Relaxed surfaces of MoTa2N3 (P-62m)

Miller indices refer to the conventional cell with roughly a = 5.0 Å, c = 2.9 Å. A slab's termination, or an adsorbate's site, needn't be the most stable one. Unless it was free, the lattice is the bulk crystal's, which may come from another functional.

A (11-20) slab (5 Mo, 15 N and 10 Ta atoms), relaxed in r2SCAN with the first 12 atoms held:
30
Lattice="2.8597 0 0 0 8.7612 0 0 0 25.8762" pbc="T T F"
Ta 0 1.46 10.839
Mo 0 4.381 10.839
Ta 0 7.301 10.839
N 1.43 1.489 12.508
N 1.43 7.272 12.508
N 1.43 4.381 12.558
Mo 0 0 13.368
Ta 0 2.92 13.368
Ta 0 5.841 13.368
N 1.43 2.891 15.037
N 1.43 5.87 15.037
N 1.43 0 15.087
N 1.43 1.428 7.652
N 1.43 4.381 7.673
N 1.43 7.333 7.652
Mo 0 0 8.313
Ta 0 2.905 8.276
Ta 0 5.856 8.276
N 1.43 2.904 9.996
N 1.43 5.857 9.996
N 1.43 0 10.077
Ta 0 1.461 15.911
Mo 0 4.381 15.903
Ta 0 7.3 15.911
N 1.43 1.513 17.548
N 1.43 7.248 17.548
N 1.43 4.381 17.632
Mo 0 0 18.3
Ta 0 2.917 18.4
Ta 0 5.844 18.4

A (10-10) slab (8 Mo, 24 N and 16 Ta atoms), relaxed in r2SCAN:
48
Lattice="2.8597 0 0 0 10.1165 0 0 0 32.4223" pbc="T T F"
N 1.43 8.573 7.648
Mo 0 10.046 7.649
Ta 0 2.421 8.92
Ta 0 7.569 8.91
N 1.43 0.825 9.038
N 1.43 6.03 9.063
N 1.43 3.391 10.28
Ta 0 5.065 10.306
N 1.43 8.422 10.413
Ta 0 10.098 10.425
Mo 0 2.53 11.817
N 1.43 5.855 11.824
Mo 0 7.584 11.849
N 1.43 0.817 11.872
Ta 0 0.001 13.315
N 1.43 3.387 13.301
Ta 0 5.057 13.268
N 1.43 8.445 13.338
N 1.43 0.864 14.739
Ta 0 2.534 14.743
N 1.43 5.912 14.715
Ta 0 7.578 14.757
N 1.43 3.337 16.203
Mo 0 5.057 16.2
N 1.43 8.395 16.219
Mo 0 10.115 16.222
N 1.43 0.854 17.707
Ta 0 2.52 17.665
N 1.43 5.922 17.683
Ta 0 7.592 17.68
N 1.43 3.386 19.084
Ta 0 5.059 19.107
N 1.43 8.445 19.121
Ta 0 -0.001 19.155
N 1.43 0.797 20.599
Mo 0 2.526 20.574
N 1.43 5.875 20.55
Mo 0 7.588 20.606
N 1.43 3.364 22.009
Ta 0 5.04 21.997
Ta 0 0.007 22.116
N 1.43 8.449 22.142
N 1.43 0.972 23.359
N 1.43 5.883 23.384
Ta 0 2.511 23.512
Ta 0 7.479 23.502
N 1.43 3.514 24.775
Mo 0 4.988 24.773

A (21-30) slab (7 Mo, 21 N and 14 Ta atoms), relaxed in r2SCAN with the first 16 atoms held:
42
Lattice="2.8597 0 0 0 13.3829 0 0 0 26.5009" pbc="T T F"
Mo 0 9.559 11.324
N 1.43 5.105 11.357
N 1.43 2.256 11.854
Ta 0 6.691 11.876
Ta 0 3.824 12.428
N 1.43 12.714 12.417
Mo 0 0.956 12.98
N 1.43 9.884 13.013
N 1.43 7.035 13.51
Ta 0 11.471 13.532
N 1.43 4.111 14.073
Ta 0 8.603 14.084
Mo 0 5.736 14.636
N 1.43 1.281 14.668
Ta 0 2.868 15.188
N 1.43 11.815 15.166
N 1.43 11.773 7.668
N 1.43 8.903 8.207
Mo 0 13.162 8.152
Ta 0 10.425 8.538
N 1.43 6.054 8.728
Ta 0 7.578 9.086
N 1.43 3.285 9.234
N 1.43 0.356 9.714
Mo 0 4.779 9.659
Ta 0 1.994 10.136
N 1.43 10.817 10.236
N 1.43 7.936 10.777
Ta 0 12.433 10.769
N 1.43 8.902 15.719
Ta 0 0.007 15.75
Mo 0 10.543 16.269
N 1.43 6.054 16.385
N 1.43 3.209 16.769
Ta 0 7.646 16.901
N 1.43 0.29 17.366
Ta 0 4.709 17.366
Mo 0 1.913 17.827
N 1.43 10.923 17.983
N 1.43 8.205 18.39
Ta 0 12.47 18.475
Ta 0 9.606 18.916

A (22-41) slab (9 Mo, 27 N and 18 Ta atoms), relaxed in r2SCAN with the first 18 atoms held:
54
Lattice="7.6353 0 0 2.6088 7.1758 0 0 0 24.3603" pbc="T T F"
N 8.637 4.232 10.92
N 6.928 6.671 10.92
N 2.644 1.852 10.965
Ta 8.102 2.11 11.128
Mo 6.426 4.502 11.128
Ta 4.751 6.894 11.128
N 6.461 0.996 12.076
N 4.786 3.352 12.122
N 3.143 5.732 12.076
Ta 4.284 1.218 12.284
Ta 2.609 3.61 12.284
Mo 8.569 6.002 12.284
N 2.677 0.057 13.233
N 0.968 2.496 13.233
N 6.928 4.853 13.278
Mo 0.467 0.327 13.441
Ta 6.426 2.719 13.441
Ta 4.751 5.111 13.441
N 8.082 2.105 7.618
N 4.74 6.876 7.618
Ta 5.975 2.373 7.738
N 6.387 4.474 7.675
Ta 4.271 4.805 7.738
Mo 0.044 0.031 7.809
N 4.401 1.286 8.65
N 2.712 3.696 8.65
Ta 8.128 3.889 8.728
N 8.638 6.05 8.722
Ta 6.432 6.31 8.728
Mo 2.158 1.511 8.775
N 6.493 2.749 9.784
N 4.802 5.163 9.784
N 0.493 0.345 9.855
Ta 5.944 0.599 9.995
Mo 4.279 2.997 10.004
Ta 2.594 5.382 9.995
N 4.827 1.551 14.377
N 3.107 4.007 14.377
N 9.105 6.378 14.431
Mo 2.605 1.824 14.568
Ta 8.579 4.227 14.588
Ta 6.904 6.618 14.588
N 6.996 3.017 15.513
N 5.225 5.544 15.513
N 0.957 0.67 15.644
Mo 4.798 3.361 15.719
Ta 6.403 0.935 15.819
Ta 3.067 5.698 15.819
N 3.082 2.159 16.546
N 9.068 4.53 16.602
N 7.355 6.974 16.602
Mo 6.939 4.861 16.715
Ta 2.727 0.119 16.807
Ta 1.044 2.522 16.807
